Relaxed surfaces of LaCoSi2 (R-3m)

Miller indices refer to the conventional cell with roughly a = 3.9 Å, c = 16.2 Å. A slab's termination, or an adsorbate's site, needn't be the most stable one. Unless it was free, the lattice is the bulk crystal's, which may come from another functional.

A (10-14) slab (6 Co, 6 La and 12 Si atoms), relaxed in r2SCAN:
24
Lattice="3.9083 0 0 0 7.0559 0 0 0 29.6369" pbc="T T F"
Si 0 2.979 7.87
La 1.954 0.496 8.307
Co 1.954 3.884 8.52
Si 0 5.227 8.714
Si 1.954 5.092 10.42
Co 0 6.282 10.877
La 0 2.725 10.964
Si 1.954 0.398 11.378
Si 0 0.188 13.005
Co 1.954 1.363 13.505
La 1.954 4.896 13.53
Si 0 2.545 14.018
Si 1.954 2.346 15.619
Co 0 3.528 16.132
La 0 7.051 16.107
Si 1.954 4.703 16.632
Si 0 4.493 18.259
La 1.954 2.166 18.673
Co 1.954 5.665 18.76
Si 0 6.855 19.217
Si 1.954 6.72 20.923
Co 0 1.007 21.117
La 0 4.395 21.33
Si 1.954 1.912 21.767

A (0001) slab (3 Co, 3 La and 6 Si atoms), relaxed in r2SCAN with the first 4 atoms held:
12
Lattice="3.9083 0 0 -1.9542 3.3847 0 0 0 29.7837" pbc="T T F"
La 0 2.256 13.244
Si 1.954 1.128 15.372
Co 0 0 15.956
Si 0 2.256 16.54
La 0 0 8.003
Si 0 2.256 9.927
Co 1.954 1.128 10.52
Si 0 0 11.122
La 1.954 1.128 18.635
Si 0 0 20.892
Co 0 2.256 21.308
Si 1.954 1.128 21.939

A (10-17) slab (14 Co, 14 La and 28 Si atoms), relaxed in r2SCAN:
56
Lattice="3.9083 0 0 0 19.1615 0 0 0 29.0531" pbc="T T F"
La 0 18.867 7.977
Si 0 5.06 8.625
Si 1.954 14.551 8.677
Si 1.954 16.921 8.88
Co 1.954 6.144 8.995
Si 0 7.387 9.058
Co 0 15.627 9.075
La 1.954 2.854 9.748
La 0 12.326 9.721
Si 1.954 7.765 10.541
Si 0 17.308 10.578
Co 1.954 18.548 10.689
Si 0 0.711 10.753
Co 0 8.935 10.758
Si 1.954 10.242 10.752
La 0 5.573 11.742
La 1.954 15.169 11.723
Si 1.954 0.934 12.387
Si 0 10.52 12.433
Co 1.954 11.79 12.546
Co 0 2.175 12.576
Si 1.954 3.457 12.739
Si 0 13.042 12.73
La 1.954 8.398 13.589
La 0 17.964 13.596
Si 0 3.688 14.348
Si 1.954 13.274 14.355
Co 1.954 4.975 14.527
Co 0 14.556 14.527
Si 0 6.262 14.705
Si 1.954 15.837 14.699
La 1.954 1.552 15.464
La 0 11.147 15.458
Si 1.954 6.493 16.314
Si 0 16.069 16.323
Co 0 7.775 16.477
Co 1.954 17.321 16.507
Si 0 18.591 16.62
Si 1.954 9.015 16.666
La 0 4.376 17.311
La 1.954 13.942 17.33
Co 0 1.015 18.296
Si 0 9.238 18.3
Si 1.954 18.869 18.301
Co 1.954 10.563 18.364
Si 1.954 2.185 18.512
Si 0 11.803 18.475
La 1.954 7.095 19.305
La 0 16.785 19.332
Si 0 2.563 19.995
Co 0 13.484 19.978
Co 1.954 3.806 20.058
Si 1.954 12.19 20.173
Si 0 4.89 20.428
Si 1.954 14.56 20.376
La 0 10.245 21.077

A (1 0 -1 10) slab (8 Co, 8 La and 16 Si atoms), relaxed in r2SCAN:
32
Lattice="3.9083 0 0 0 12.5183 0 0 0 25.9803" pbc="T T F"
Si 0 11.542 7.888
Si 0 1.385 7.97
La 0 6.217 8.013
Co 1.954 0.153 8.09
Si 1.954 4.43 9.185
La 1.954 9.56 9.333
Si 1.954 1.969 9.399
Co 0 3.181 9.408
Si 0 7.583 10.633
Co 1.954 6.257 10.723
Si 0 5.011 10.826
La 0 0.013 10.902
Si 1.954 8.031 12.208
Co 0 9.303 12.225
Si 1.954 10.592 12.203
La 1.954 3.059 12.285
La 0 6.092 13.695
Si 0 1.12 13.772
Si 0 11.078 13.778
Co 1.954 12.367 13.755
La 1.954 9.138 15.078
Si 1.954 4.14 15.154
Si 1.954 1.569 15.347
Co 0 2.894 15.257
Co 1.954 5.97 16.572
Si 0 7.183 16.581
La 0 12.11 16.647
Si 0 4.721 16.795
Co 0 8.999 17.89
La 1.954 2.934 17.968
Si 1.954 7.767 18.011
Si 1.954 10.128 18.093

A (0001) slab (12 Co, 12 La and 24 Si atoms), relaxed in r2SCAN:
48
Lattice="3.9083 0 0 0 13.5388 0 0 0 31.9118" pbc="T T F"
La 0 0.016 8.047
La 1.954 10.093 8.045
Si 0 2.324 9.9
Si 0 8.937 9.878
Si 1.954 12.396 9.889
Si 1.954 5.648 10.011
Co 1.954 1.126 10.505
Co 0 11.273 10.499
Co 0 4.537 10.587
Co 1.954 7.891 10.597
Si 0 0.005 11.125
Si 1.954 3.376 11.054
Si 0 6.771 11.094
Si 1.954 10.164 11.122
La 0 2.26 13.235
La 0 9.024 13.243
La 1.954 12.421 13.244
La 1.954 5.628 13.273
Si 1.954 1.132 15.369
Si 0 4.511 15.373
Si 1.954 7.899 15.364
Si 0 11.282 15.372
Co 1.954 10.157 15.946
Co 0 0 15.956
Co 1.954 3.381 15.966
Co 0 6.769 15.956
Si 0 2.256 16.54
Si 1.954 5.64 16.548
Si 0 9.028 16.539
Si 1.954 12.407 16.543
La 1.954 7.91 18.639
La 1.954 1.117 18.667
La 0 4.515 18.668
La 0 11.278 18.677
Si 1.954 3.375 20.79
Si 0 6.768 20.817
Si 0 13.534 20.787
Si 1.954 10.162 20.858
Co 1.954 5.648 21.315
Co 0 9.001 21.325
Co 0 2.266 21.413
Co 1.954 12.413 21.407
Si 1.954 7.891 21.901
Si 1.954 1.142 22.023
Si 0 4.601 22.033
Si 0 11.215 22.012
La 1.954 3.446 23.867
La 0 13.523 23.865
